Relaxed structures: Cmc21 MoP2(111) on P212121 BaSiO3(001)

3 cells of MoP2(111) on 4 of BaSiO3(001), with [3-1-2] along [100]; the film is strained by +3.2% and −3.0% in the plane and +0.1% along its normal. The learned potential PET-MAD placed the film on the substrate, for up to three pairs of terminations. DFT then relaxed up to 6 Å on each side of the interface, with the rest of the substrate held and the rest of the film rigid, and the same atoms of each slab alone.

The interface (24 Ba, 30 Mo, 72 O, 60 P and 24 Si atoms), relaxed in r2SCAN+rVV10:
210
Lattice="-9.1388 0 0 -4.5694 -11.153 0 0 0 44.8" pbc="T T F"
O -10.235 -8.881 7.267
O -5.666 -8.881 7.267
O -10.235 -3.305 7.267
O -5.666 -3.305 7.267
Ba -7.881 -7.36 7.557
Ba -3.311 -7.36 7.557
Ba -7.881 -1.784 7.557
Ba -3.311 -1.784 7.557
O -10.241 -5.999 8.054
O -5.672 -5.999 8.054
O -5.672 -0.422 8.054
O -1.102 -0.422 8.054
Si -9.937 -10.025 8.324
Si -5.368 -10.025 8.324
Si -9.937 -4.449 8.324
Si -5.368 -4.449 8.324
O -12.868 -9.98 8.704
O -8.299 -9.98 8.704
O -8.299 -4.404 8.704
O -3.729 -4.404 8.704
O -10.582 -9.638 9.833
O -6.013 -9.638 9.833
O -10.582 -4.061 9.833
O -6.013 -4.061 9.833
Si -12.206 -9.497 10.152
Si -7.636 -9.497 10.152
Si -7.636 -3.92 10.152
Si -3.067 -3.92 10.152
O -7.934 -7.926 10.341
O -3.364 -7.926 10.341
O -7.934 -2.349 10.341
O -3.364 -2.349 10.341
Ba -10.164 -6.618 11.007
Ba -5.594 -6.618 11.007
Ba -5.594 -1.042 11.007
Ba -1.025 -1.042 11.007
O -12.549 -10.489 11.357
O -7.98 -10.489 11.357
O -7.98 -4.912 11.357
O -3.41 -4.912 11.357
O -10.297 -7.723 13.391
O -5.727 -7.723 13.391
O -5.727 -2.147 13.391
O -1.158 -2.147 13.391
Ba -12.654 -9.397 13.714
Ba -8.085 -9.397 13.714
Ba -8.085 -3.82 13.714
Ba -3.515 -3.82 13.714
O -10.31 -10.706 14.302
O -5.74 -10.706 14.302
O -10.31 -5.129 14.302
O -5.74 -5.129 14.302
Si -10.61 -6.682 14.565
Si -6.04 -6.682 14.565
Si -6.04 -1.105 14.565
Si -1.471 -1.105 14.565
O -7.663 -6.795 14.934
O -3.093 -6.795 14.934
O -7.663 -1.219 14.934
O -3.093 -1.219 14.934
O -9.948 -7.146 16.023
O -5.378 -7.146 16.023
O -5.378 -1.569 16.023
O -0.809 -1.569 16.023
Si -8.325 -7.26 16.392
Si -3.756 -7.26 16.392
Si -8.325 -1.683 16.392
Si -3.756 -1.683 16.392
O -12.595 -8.812 16.655
O -8.025 -8.812 16.655
O -8.025 -3.236 16.655
O -3.456 -3.236 16.655
Ba -10.37 -10.121 17.242
Ba -5.8 -10.121 17.242
Ba -10.37 -4.544 17.242
Ba -5.8 -4.544 17.242
O -8.012 -6.218 17.566
O -3.443 -6.218 17.566
O -8.012 -0.641 17.566
O -3.443 -0.641 17.566
O -9.924 -9.05 19.619
O -5.826 -9.044 19.593
O -5.651 -3.576 19.692
O -10.305 -3.513 19.736
Ba -7.873 -1.778 19.841
Ba -7.848 -7.396 19.872
Ba -3.339 -1.902 19.884
Ba -3.321 -7.284 19.994
O -5.692 -0.525 20.188
O -1.076 -0.551 20.251
Si -5.371 -10.175 20.628
Si -9.816 -10.229 20.69
O -12.859 -9.955 20.745
O -5.756 -6.094 20.733
O -9.989 -6.002 20.664
Si -5.41 -4.544 20.946
Si -9.892 -4.43 20.984
O -8.299 -10.541 21.33
O -3.782 -4.582 21.311
O -8.428 -3.818 21.518
O -10.583 -9.766 22.082
O -5.957 -9.942 22.179
Si -12.243 -9.779 22.3
O -10.665 -4.2 22.438
O -6.052 -3.908 22.355
O -7.881 -8.191 22.477
Si -7.558 -9.737 22.591
O -3.424 -8.26 22.693
Si -3.141 -4.163 22.8
O -12.558 -11.145 23.04
Si -7.603 -4.075 22.969
O -3.45 -2.609 23.01
Ba -10.093 -7.045 23.173
Ba -0.996 -1.427 23.269
Ba -5.631 -6.989 23.412
Ba -5.529 -1.096 23.352
O -7.87 -5.534 23.481
O -3.409 -5.38 23.845
O -7.875 -10.462 24.001
O -7.846 -2.825 23.997
P -5.27 -9.907 25.873
Mo -7.798 -9.579 26.067
P -9.949 -6.211 26.113
Mo -3.264 -5.736 26.058
P -5.299 -2.522 26.112
Mo -7.795 -2.153 26.115
P -11.556 -11.12 26.188
P -9.98 -8.387 26.235
P -2.378 -3.592 26.2
P -7.023 -7.421 26.258
P -5.483 -4.651 26.264
P -0.799 -0.866 26.317
Mo -12.4 -8.954 26.906
Mo -7.888 -5.276 26.95
Mo -3.272 -1.524 26.966
P -9.543 -10.984 27.094
P -4.943 -7.25 27.061
P -9.536 -3.54 27.119
P -7.079 -9.354 28.382
P -2.522 -5.621 28.409
P -7.085 -1.924 28.432
Mo -9.613 -9.012 28.64
Mo -5.038 -5.295 28.646
P -13.168 -10.447 28.678
P -8.612 -6.746 28.725
P -4.037 -3.019 28.713
Mo -9.601 -1.562 28.662
P -11.715 -7.709 28.927
P -7.151 -4.004 28.935
P -2.582 -0.266 28.947
Mo -4.961 -8.332 29.458
Mo -9.545 -4.614 29.476
Mo -4.969 -0.893 29.479
P -11.312 -10.393 29.815
P -6.736 -6.683 29.821
P -2.173 -2.955 29.825
P -8.808 -8.753 31.025
P -4.238 -5.036 31.025
P -8.808 -1.318 31.025
P -5.754 -9.859 31.278
Mo -11.315 -8.396 31.254
P -10.323 -6.142 31.278
Mo -6.746 -4.678 31.254
P -5.754 -2.424 31.278
Mo -2.176 -0.96 31.254
P -8.885 -10.832 31.506
P -4.316 -7.115 31.506
P -8.885 -3.397 31.506
Mo -6.705 -7.743 32.062
Mo -2.136 -4.026 32.062
Mo -6.705 -0.308 32.062
P -13.039 -9.775 32.415
P -8.469 -6.058 32.415
P -3.9 -2.34 32.415
P -10.568 -8.124 33.636
P -5.999 -4.407 33.636
P -1.43 -0.689 33.636
P -7.541 -9.253 33.839
Mo -3.933 -7.794 33.843
P -2.972 -5.535 33.839
Mo -8.502 -4.076 33.843
P -7.541 -1.818 33.839
Mo -3.933 -0.358 33.843
P -10.64 -10.209 34.113
P -6.07 -6.492 34.113
P -1.501 -2.774 34.113
Mo -13.023 -10.865 34.633
Mo -8.454 -7.147 34.633
Mo -3.884 -3.429 34.633
P -5.677 -9.198 34.943
P -10.247 -5.48 34.943
P -5.677 -1.762 34.943
P -3.201 -7.557 36.331
P -7.771 -3.84 36.331
P -3.201 -0.122 36.331
Mo -10.28 -10.884 36.351
Mo -5.711 -7.166 36.351
Mo -10.28 -3.448 36.351
P -9.297 -8.622 36.676
P -4.728 -4.904 36.676
P -9.297 -1.187 36.676
P -12.383 -9.706 36.763
P -7.813 -5.989 36.763
P -3.244 -2.271 36.763
Mo -5.675 -10.153 37.013
Mo -10.245 -6.435 37.013
Mo -5.675 -2.717 37.013
P -7.276 -8.591 37.569
P -2.707 -4.873 37.569
P -7.276 -1.156 37.569

The strained slab of Cmc21 MoP2(111) alone (30 Mo and 60 P atoms), relaxed in r2SCAN+rVV10:
90
Lattice="-9.1388 0 0 -4.5694 -11.153 0 0 0 25.6" pbc="T T F"
P -5.262 -9.965 6.962
P -9.831 -6.247 6.962
P -5.262 -2.529 6.962
P -11.491 -11.127 7.235
P -6.921 -7.41 7.234
P -2.352 -3.692 7.235
Mo -7.701 -9.577 7.283
P -9.897 -8.387 7.271
Mo -3.131 -5.859 7.283
P -5.327 -4.669 7.271
Mo -7.701 -2.141 7.283
P -0.758 -0.951 7.271
Mo -12.352 -8.989 7.949
Mo -7.782 -5.271 7.949
Mo -3.213 -1.554 7.949
P -9.468 -11.007 8.114
P -4.899 -7.289 8.114
P -9.468 -3.572 8.114
P -7.041 -9.348 9.514
P -2.472 -5.631 9.514
P -7.041 -1.913 9.514
P -13.145 -10.464 9.716
Mo -9.577 -9.021 9.696
P -8.576 -6.746 9.716
Mo -5.008 -5.303 9.696
P -4.006 -3.028 9.716
Mo -9.577 -1.585 9.696
P -11.671 -7.725 9.958
P -7.102 -4.007 9.958
P -2.532 -0.289 9.958
Mo -4.925 -8.339 10.511
Mo -9.494 -4.621 10.511
Mo -4.925 -0.904 10.511
P -11.278 -10.404 10.85
P -6.708 -6.686 10.85
P -2.139 -2.969 10.85
P -8.769 -8.768 12.063
P -4.2 -5.05 12.063
P -8.769 -1.333 12.063
P -5.715 -9.874 12.316
Mo -11.277 -8.41 12.292
P -10.285 -6.156 12.316
Mo -6.707 -4.692 12.292
P -5.715 -2.439 12.316
Mo -2.138 -0.975 12.292
P -8.847 -10.847 12.544
P -4.277 -7.129 12.544
P -8.847 -3.412 12.544
Mo -6.667 -7.758 13.1
Mo -2.097 -4.04 13.1
Mo -6.666 -0.322 13.1
P -13 -9.79 13.453
P -8.431 -6.072 13.453
P -3.861 -2.354 13.453
P -10.53 -8.139 14.674
P -5.96 -4.421 14.674
P -1.391 -0.704 14.674
P -7.503 -9.268 14.876
Mo -3.894 -7.808 14.881
P -2.933 -5.55 14.876
Mo -8.464 -4.091 14.881
P -7.503 -1.832 14.876
Mo -3.894 -0.373 14.881
P -10.601 -10.224 15.151
P -6.032 -6.506 15.151
P -1.462 -2.789 15.151
Mo -12.984 -10.88 15.671
Mo -8.415 -7.162 15.671
Mo -3.845 -3.444 15.671
P -5.639 -9.212 15.981
P -10.208 -5.495 15.981
P -5.639 -1.777 15.981
Mo -10.242 -10.899 17.389
P -3.162 -7.572 17.369
Mo -5.672 -7.181 17.389
P -7.732 -3.854 17.369
Mo -10.242 -3.463 17.389
P -3.163 -0.137 17.369
P -9.259 -8.637 17.714
P -4.689 -4.919 17.714
P -9.259 -1.201 17.714
P -12.344 -9.721 17.801
P -7.774 -6.003 17.801
P -3.205 -2.285 17.801
Mo -5.637 -10.167 18.051
Mo -10.206 -6.45 18.051
Mo -5.637 -2.732 18.051
P -7.237 -8.605 18.606
P -2.668 -4.888 18.606
P -7.237 -1.17 18.606
